Relaxed structures: Pm-3m BaZrO3(100) on P-43m Cu3TaTe4(100)

4 cells of BaZrO3(100) on 2 of Cu3TaTe4(100), with [011] along [001]; the film is strained by −0.4% and −0.4% in the plane and +0.4% along its normal. The learned potential PET-MAD placed the film on the substrate, for up to three pairs of terminations. DFT then relaxed up to 6 Å on each side of the interface, with the rest of the substrate held and the rest of the film rigid, and the same atoms of each slab alone.

The interface (20 Ba, 24 Cu, 60 O, 8 Ta, 32 Te and 20 Zr atoms), relaxed in r2SCAN+rVV10:
164
Lattice="0 5.9073 0 -11.8146 0 0 0 0 57.6" pbc="T T F"
Cu -2.958 2.953 6.872
Te -10.353 1.448 7.894
Te -4.544 1.391 7.943
Te -7.371 4.463 7.9
Te -1.373 4.515 7.943
Ta -8.864 2.954 9.435
Cu -11.797 2.9 9.461
Cu -5.928 3.001 9.463
Ta -2.958 2.953 9.502
Cu -8.869 5.906 9.45
Cu -2.961 5.907 9.462
Te -7.33 1.423 10.989
Te -1.429 1.41 11.002
Te -10.402 4.48 10.992
Te -4.487 4.492 11.005
Cu -8.861 2.954 12.411
Cu -2.954 2.954 12.411
Te -10.391 1.424 13.835
Te -4.484 1.424 13.835
Te -7.331 4.484 13.835
Te -1.424 4.484 13.835
Cu -8.861 0 15.365
Cu -2.954 0 15.365
Ta -8.861 2.954 15.365
Cu -5.907 2.954 15.365
Ta -2.954 2.954 15.365
Cu 0 2.954 15.365
Te -7.331 1.424 16.895
Te -1.424 1.424 16.895
Te -10.391 4.484 16.895
Te -4.484 4.484 16.895
Cu -8.861 2.954 18.319
Cu -2.954 2.954 18.319
Te -10.391 1.424 19.742
Te -4.484 1.424 19.742
Te -7.331 4.484 19.742
Te -1.424 4.484 19.742
Cu -8.861 0 21.272
Cu -2.954 0 21.272
Ta -8.861 2.954 21.272
Cu -5.907 2.954 21.272
Ta -2.954 2.954 21.272
Cu 0 2.954 21.272
Te -7.331 1.424 22.802
Te -1.424 1.424 22.802
Te -10.391 4.484 22.802
Te -4.484 4.484 22.802
Cu -8.861 2.954 24.226
Cu -2.954 2.954 24.226
Te -10.397 1.423 25.625
Te -4.486 1.429 25.644
Te -7.332 4.491 25.626
Te -1.429 4.485 25.643
Cu -8.865 0.005 27.145
Ta -8.866 2.959 27.149
Cu -2.958 0.003 27.179
Cu -0.022 2.926 27.16
Cu -5.895 2.988 27.161
Ta -2.958 2.957 27.188
Te -7.308 1.414 28.658
Te -1.445 1.434 28.702
Te -10.427 4.506 28.654
Te -4.471 4.48 28.702
Cu -8.867 2.965 29.9
O -8.869 2.971 31.773
Zr -1.514 1.512 31.948
Zr -4.421 4.421 31.948
O -8.879 0.017 31.963
O -2.972 0.018 31.975
O -0.02 0.029 31.995
Zr -7.334 1.426 31.964
O -5.915 2.95 31.972
O -2.962 2.972 32.015
O -0.008 2.972 31.97
Zr -10.416 4.506 31.962
O -5.925 5.893 31.994
Ba -10.358 1.513 33.895
Ba -4.424 1.483 33.915
Ba -7.393 4.42 33.895
Ba -1.511 4.452 33.915
O -7.452 1.538 33.955
O -1.494 1.496 33.965
O -10.298 4.394 33.954
O -4.441 4.438 33.965
O -11.778 0.058 36.052
O -5.889 0.052 36.055
Zr -7.403 1.489 36.084
Zr -1.489 1.493 36.076
O -8.919 2.923 36.098
O -3.009 2.926 36.08
O -5.964 3.005 36.077
O -0.056 3.013 36.077
Zr -10.348 4.444 36.083
Zr -4.447 4.442 36.076
O -8.832 5.877 36.077
O -2.928 5.881 36.08
Ba -10.353 1.49 38.165
O -7.399 1.49 38.165
Ba -4.445 1.49 38.165
O -1.492 1.49 38.165
O -10.353 4.444 38.165
Ba -7.399 4.444 38.165
O -4.445 4.444 38.165
Ba -1.492 4.444 38.165
O -8.876 0.013 40.271
O -5.922 0.013 40.271
O -2.969 0.013 40.271
O -0.015 0.013 40.271
Zr -7.399 1.49 40.271
Zr -1.492 1.49 40.271
O -8.876 2.967 40.271
O -5.922 2.967 40.271
O -2.969 2.967 40.271
O -0.015 2.967 40.271
Zr -10.353 4.444 40.271
Zr -4.445 4.444 40.271
Ba -10.353 1.49 42.377
O -7.399 1.49 42.377
Ba -4.445 1.49 42.377
O -1.492 1.49 42.377
O -10.353 4.444 42.377
Ba -7.399 4.444 42.377
O -4.445 4.444 42.377
Ba -1.492 4.444 42.377
O -8.876 0.013 44.483
O -5.922 0.013 44.483
O -2.969 0.013 44.483
O -0.015 0.013 44.483
Zr -7.399 1.49 44.483
Zr -1.492 1.49 44.483
O -8.876 2.967 44.483
O -5.922 2.967 44.483
O -2.969 2.967 44.483
O -0.015 2.967 44.483
Zr -10.353 4.444 44.483
Zr -4.445 4.444 44.483
Ba -10.35 1.492 46.553
O -7.398 1.488 46.576
Ba -4.442 1.492 46.553
O -1.491 1.488 46.576
O -10.352 4.441 46.576
Ba -7.396 4.445 46.553
O -4.445 4.441 46.576
Ba -1.489 4.445 46.553
O -8.876 0.011 48.705
O -5.926 0.009 48.704
O -2.969 0.011 48.705
O -0.019 0.009 48.704
Zr -7.397 1.491 48.731
Zr -1.49 1.491 48.731
O -8.88 2.962 48.704
O -5.922 2.965 48.705
O -2.972 2.962 48.704
O -0.015 2.965 48.705
Zr -10.351 4.444 48.731
Zr -4.444 4.444 48.731
Ba -10.345 1.497 50.634
Ba -4.437 1.497 50.634
Ba -7.391 4.451 50.634
Ba -1.484 4.451 50.634
O -7.404 1.481 50.777
O -1.497 1.481 50.777
O -10.358 4.435 50.777
O -4.45 4.435 50.777

The strained slab of Pm-3m BaZrO3(100) alone (20 Ba, 60 O and 20 Zr atoms), relaxed in r2SCAN+rVV10:
100
Lattice="0 5.9073 0 -11.8146 0 0 0 0 32" pbc="T T F"
O -8.882 0.022 6.581
O -5.931 0.013 6.588
O -2.976 0.022 6.581
O -0.023 0.013 6.588
Zr -7.404 1.496 6.615
Zr -1.498 1.497 6.616
O -8.874 2.976 6.587
O -5.92 2.967 6.582
O -2.966 2.977 6.588
O -0.011 2.966 6.588
Zr -10.357 4.45 6.615
Zr -4.451 4.45 6.615
Ba -10.357 1.5 8.531
Ba -4.451 1.5 8.532
Ba -7.403 4.454 8.533
Ba -1.495 4.453 8.53
O -7.403 1.495 8.603
O -1.498 1.492 8.604
O -10.352 4.45 8.603
O -4.446 4.447 8.603
O -11.785 0.068 10.719
O -5.877 0.069 10.717
Zr -7.406 1.497 10.727
Zr -1.499 1.497 10.726
O -8.933 2.92 10.719
O -3.027 2.918 10.718
O -5.977 3.022 10.716
O -0.069 3.022 10.714
Zr -10.359 4.451 10.726
Zr -4.451 4.45 10.726
O -8.828 5.873 10.718
O -2.919 5.872 10.719
Ba -10.358 1.497 12.806
O -7.404 1.497 12.806
Ba -4.45 1.497 12.806
O -1.497 1.497 12.806
O -10.358 4.451 12.806
Ba -7.404 4.451 12.806
O -4.45 4.451 12.806
Ba -1.497 4.451 12.806
O -8.881 0.021 14.913
O -5.927 0.021 14.913
O -2.974 0.021 14.913
O -0.02 0.021 14.913
Zr -7.404 1.497 14.913
Zr -1.497 1.497 14.913
O -8.881 2.974 14.913
O -5.927 2.974 14.913
O -2.974 2.974 14.913
O -0.02 2.974 14.913
Zr -10.358 4.451 14.913
Zr -4.45 4.451 14.913
Ba -10.358 1.497 17.019
O -7.404 1.497 17.019
Ba -4.45 1.497 17.019
O -1.497 1.497 17.019
O -10.358 4.451 17.019
Ba -7.404 4.451 17.019
O -4.45 4.451 17.019
Ba -1.497 4.451 17.019
O -8.881 0.021 19.125
O -5.927 0.021 19.125
O -2.974 0.021 19.125
O -0.02 0.021 19.125
Zr -7.404 1.497 19.125
Zr -1.497 1.497 19.125
O -8.881 2.974 19.125
O -5.927 2.974 19.125
O -2.974 2.974 19.125
O -0.02 2.974 19.125
Zr -10.358 4.451 19.125
Zr -4.45 4.451 19.125
Ba -10.355 1.499 21.195
O -7.404 1.495 21.218
Ba -4.448 1.499 21.195
O -1.496 1.495 21.218
O -10.357 4.449 21.218
O -4.45 4.449 21.218
Ba -7.401 4.453 21.195
Ba -1.494 4.453 21.195
O -8.881 0.019 23.347
O -5.931 0.016 23.346
O -2.974 0.019 23.347
O -0.024 0.016 23.346
O -8.885 2.97 23.346
O -5.927 2.972 23.347
O -2.977 2.97 23.346
O -0.02 2.972 23.347
Zr -7.402 1.498 23.373
Zr -1.495 1.498 23.373
Zr -10.356 4.452 23.373
Zr -4.449 4.452 23.373
Ba -10.35 1.504 25.276
Ba -4.442 1.504 25.276
Ba -7.396 4.458 25.276
Ba -1.489 4.458 25.276
O -7.409 1.488 25.419
O -1.502 1.488 25.419
O -10.363 4.442 25.419
O -4.455 4.442 25.419

The interface (20 Ba, 24 Cu, 60 O, 8 Ta, 32 Te and 20 Zr atoms), relaxed in r2SCAN+rVV10:
164
Lattice="0 5.9073 0 -11.8146 0 0 0 0 57.6" pbc="T T F"
Cu -2.958 2.953 6.891
Te -10.353 1.448 7.913
Te -7.371 4.463 7.919
Te -4.544 1.391 7.963
Te -1.373 4.515 7.963
Cu -11.797 2.9 9.48
Ta -8.864 2.954 9.454
Cu -5.928 3.001 9.482
Ta -2.958 2.953 9.521
Cu -8.869 5.906 9.47
Cu -2.961 5.907 9.482
Te -7.33 1.423 11.008
Te -1.429 1.41 11.021
Te -10.402 4.48 11.012
Te -4.487 4.492 11.025
Cu -8.861 2.954 12.431
Cu -2.954 2.954 12.431
Te -10.391 1.424 13.855
Te -4.484 1.424 13.855
Te -7.331 4.484 13.855
Te -1.424 4.484 13.855
Cu -8.861 0 15.384
Cu -2.954 0 15.384
Ta -8.861 2.954 15.384
Cu -5.907 2.954 15.384
Ta -2.954 2.954 15.384
Cu 0 2.954 15.384
Te -7.331 1.424 16.914
Te -1.424 1.424 16.914
Te -10.391 4.484 16.914
Te -4.484 4.484 16.914
Cu -8.861 2.954 18.338
Cu -2.954 2.954 18.338
Te -10.391 1.424 19.762
Te -4.484 1.424 19.762
Te -7.331 4.484 19.762
Te -1.424 4.484 19.762
Cu -8.861 0 21.292
Cu -2.954 0 21.292
Ta -8.861 2.954 21.292
Cu -5.907 2.954 21.292
Ta -2.954 2.954 21.292
Cu 0 2.954 21.292
Te -7.331 1.424 22.822
Te -1.424 1.424 22.822
Te -10.391 4.484 22.822
Te -4.484 4.484 22.822
Cu -8.861 2.954 24.245
Cu -2.954 2.954 24.245
Te -10.387 1.422 25.661
Te -4.49 1.424 25.658
Te -7.337 4.484 25.663
Te -1.42 4.483 25.659
Cu -0.017 2.928 27.179
Ta -8.863 2.952 27.196
Cu -5.893 2.977 27.18
Ta -2.955 2.953 27.194
Cu -8.865 5.905 27.179
Cu -2.957 5.905 27.181
Te -7.308 1.407 28.709
Te -1.453 1.437 28.721
Te -10.418 4.493 28.714
Te -4.458 4.465 28.726
Cu -8.867 2.945 29.982
O -8.857 2.935 31.823
O -5.947 0.056 31.928
O -0.119 5.803 31.926
Ba -2.959 0.001 31.958
Ba -5.815 2.931 31.976
O -2.961 2.917 31.96
Ba -0.143 2.971 31.971
Ba -8.851 5.895 32.02
O -10.507 1.619 33.896
O -7.268 4.253 33.93
Zr -5.927 5.896 33.948
Zr -0.028 5.891 33.943
O -7.587 1.307 33.995
O -1.652 1.304 34.016
O -4.618 1.622 34.023
Zr -8.886 2.938 33.992
Zr -2.976 2.939 33.984
O -1.343 4.249 34.045
O -10.19 4.566 33.958
O -4.309 4.568 33.98
O -8.901 2.938 36.072
Ba -5.918 2.939 36.13
O -2.992 2.937 36.121
Ba -0.043 2.931 36.13
O -11.806 5.899 36.104
Ba -8.888 5.888 36.137
O -5.957 5.877 36.105
Ba -2.979 5.889 36.129
O -10.366 1.458 38.203
O -7.412 1.458 38.203
O -4.459 1.458 38.203
O -1.505 1.458 38.203
Zr -8.889 2.935 38.203
Zr -2.982 2.935 38.203
O -10.366 4.412 38.203
O -7.412 4.412 38.203
O -4.459 4.412 38.203
O -1.505 4.412 38.203
Zr -5.936 5.889 38.203
Zr -0.028 5.889 38.203
O -8.889 2.935 40.309
Ba -5.936 2.935 40.309
O -2.982 2.935 40.309
Ba -0.028 2.935 40.309
Ba -8.889 5.889 40.309
O -5.936 5.889 40.309
Ba -2.982 5.889 40.309
O -0.028 5.889 40.309
O -10.366 1.458 42.415
O -7.412 1.458 42.415
O -4.459 1.458 42.415
O -1.505 1.458 42.415
Zr -8.889 2.935 42.415
Zr -2.982 2.935 42.415
O -10.366 4.412 42.415
O -7.412 4.412 42.415
O -4.459 4.412 42.415
O -1.505 4.412 42.415
Zr -5.936 5.889 42.415
Zr -0.028 5.889 42.415
O -8.889 2.935 44.521
Ba -5.936 2.935 44.521
O -2.982 2.935 44.521
Ba -0.028 2.935 44.521
Ba -8.889 5.889 44.521
O -5.936 5.889 44.521
Ba -2.982 5.889 44.521
O -0.028 5.889 44.521
O -10.364 1.456 46.61
O -7.413 1.457 46.608
O -4.457 1.456 46.61
O -1.505 1.457 46.608
Zr -8.892 2.934 46.601
Zr -2.984 2.934 46.601
O -10.366 4.41 46.608
O -7.411 4.41 46.61
O -4.459 4.41 46.608
O -1.503 4.41 46.61
Zr -5.938 5.887 46.601
Zr -0.031 5.887 46.601
O -8.886 2.933 48.725
O -2.978 2.933 48.725
O -5.932 5.887 48.725
O -0.025 5.887 48.725
Ba -5.937 2.935 48.796
Ba -0.03 2.935 48.796
Ba -8.891 5.889 48.796
Ba -2.983 5.889 48.796
O -10.362 1.455 50.744
O -7.409 1.457 50.74
O -4.454 1.455 50.744
O -1.502 1.457 50.74
Zr -8.892 2.932 50.713
Zr -2.985 2.932 50.713
O -10.363 4.411 50.74
O -7.408 4.409 50.744
O -4.455 4.411 50.74
O -1.501 4.409 50.744
Zr -5.938 5.886 50.713
Zr -0.031 5.886 50.713

The strained slab of Pm-3m BaZrO3(100) alone (20 Ba, 60 O and 20 Zr atoms), relaxed in r2SCAN+rVV10:
100
Lattice="0 5.9073 0 -11.8146 0 0 0 0 32" pbc="T T F"
O -8.808 2.89 6.585
O -2.901 2.893 6.586
O -6.022 5.896 6.586
O -0.117 5.873 6.585
Ba -8.851 0.013 6.695
Ba -2.945 0.011 6.694
Ba -5.967 2.943 6.696
Ba -0.062 2.956 6.695
O -10.535 1.621 8.627
O -4.627 1.622 8.633
Zr -8.89 2.936 8.628
Zr -2.982 2.936 8.629
O -10.201 4.574 8.617
O -4.294 4.574 8.614
Zr -5.936 5.889 8.629
Zr -0.029 5.89 8.628
O -7.582 1.286 8.7
O -1.675 1.284 8.695
O -7.245 4.239 8.678
O -1.338 4.238 8.684
O -8.909 2.935 10.776
Ba -5.939 2.925 10.814
O -3.002 2.935 10.776
Ba -0.031 2.927 10.814
Ba -8.892 5.88 10.815
O -5.918 5.879 10.776
Ba -2.984 5.88 10.814
O -0.011 5.88 10.776
O -10.368 1.451 12.877
O -7.415 1.451 12.877
O -4.461 1.451 12.877
O -1.508 1.451 12.877
Zr -8.892 2.928 12.877
Zr -2.984 2.928 12.877
O -10.368 4.405 12.877
O -7.415 4.405 12.877
O -4.461 4.405 12.877
O -1.508 4.405 12.877
Zr -5.938 5.882 12.877
Zr -0.031 5.882 12.877
O -8.892 2.928 14.983
Ba -5.938 2.928 14.983
O -2.984 2.928 14.983
Ba -0.031 2.928 14.983
Ba -8.892 5.882 14.983
O -5.938 5.882 14.983
Ba -2.984 5.882 14.983
O -0.031 5.882 14.983
O -10.368 1.451 17.09
O -7.415 1.451 17.09
O -4.461 1.451 17.09
O -1.508 1.451 17.09
Zr -8.892 2.928 17.09
Zr -2.984 2.928 17.09
O -10.368 4.405 17.09
O -7.415 4.405 17.09
O -4.461 4.405 17.09
O -1.508 4.405 17.09
Zr -5.938 5.882 17.09
Zr -0.031 5.882 17.09
O -8.892 2.928 19.196
Ba -5.938 2.928 19.196
O -2.984 2.928 19.196
Ba -0.031 2.928 19.196
Ba -8.892 5.882 19.196
O -5.938 5.882 19.196
Ba -2.984 5.882 19.196
O -0.031 5.882 19.196
O -10.367 1.449 21.285
O -7.415 1.45 21.283
O -4.46 1.449 21.285
O -1.508 1.45 21.283
Zr -8.894 2.926 21.276
Zr -2.987 2.926 21.276
O -10.369 4.403 21.283
O -7.413 4.402 21.285
O -4.462 4.403 21.283
O -1.506 4.402 21.285
Zr -5.941 5.88 21.276
Zr -0.033 5.88 21.276
O -8.888 2.926 23.399
O -2.981 2.926 23.399
O -5.934 5.88 23.399
O -0.027 5.88 23.399
Ba -5.94 2.928 23.471
Ba -0.032 2.928 23.471
Ba -8.893 5.882 23.471
Ba -2.986 5.882 23.471
O -10.364 1.448 25.419
O -7.411 1.45 25.415
O -4.457 1.448 25.419
O -1.504 1.45 25.415
Zr -8.895 2.925 25.388
Zr -2.987 2.925 25.388
O -10.365 4.404 25.415
O -7.411 4.401 25.419
O -4.458 4.404 25.415
O -1.503 4.401 25.419
Zr -5.941 5.879 25.388
Zr -0.034 5.879 25.388
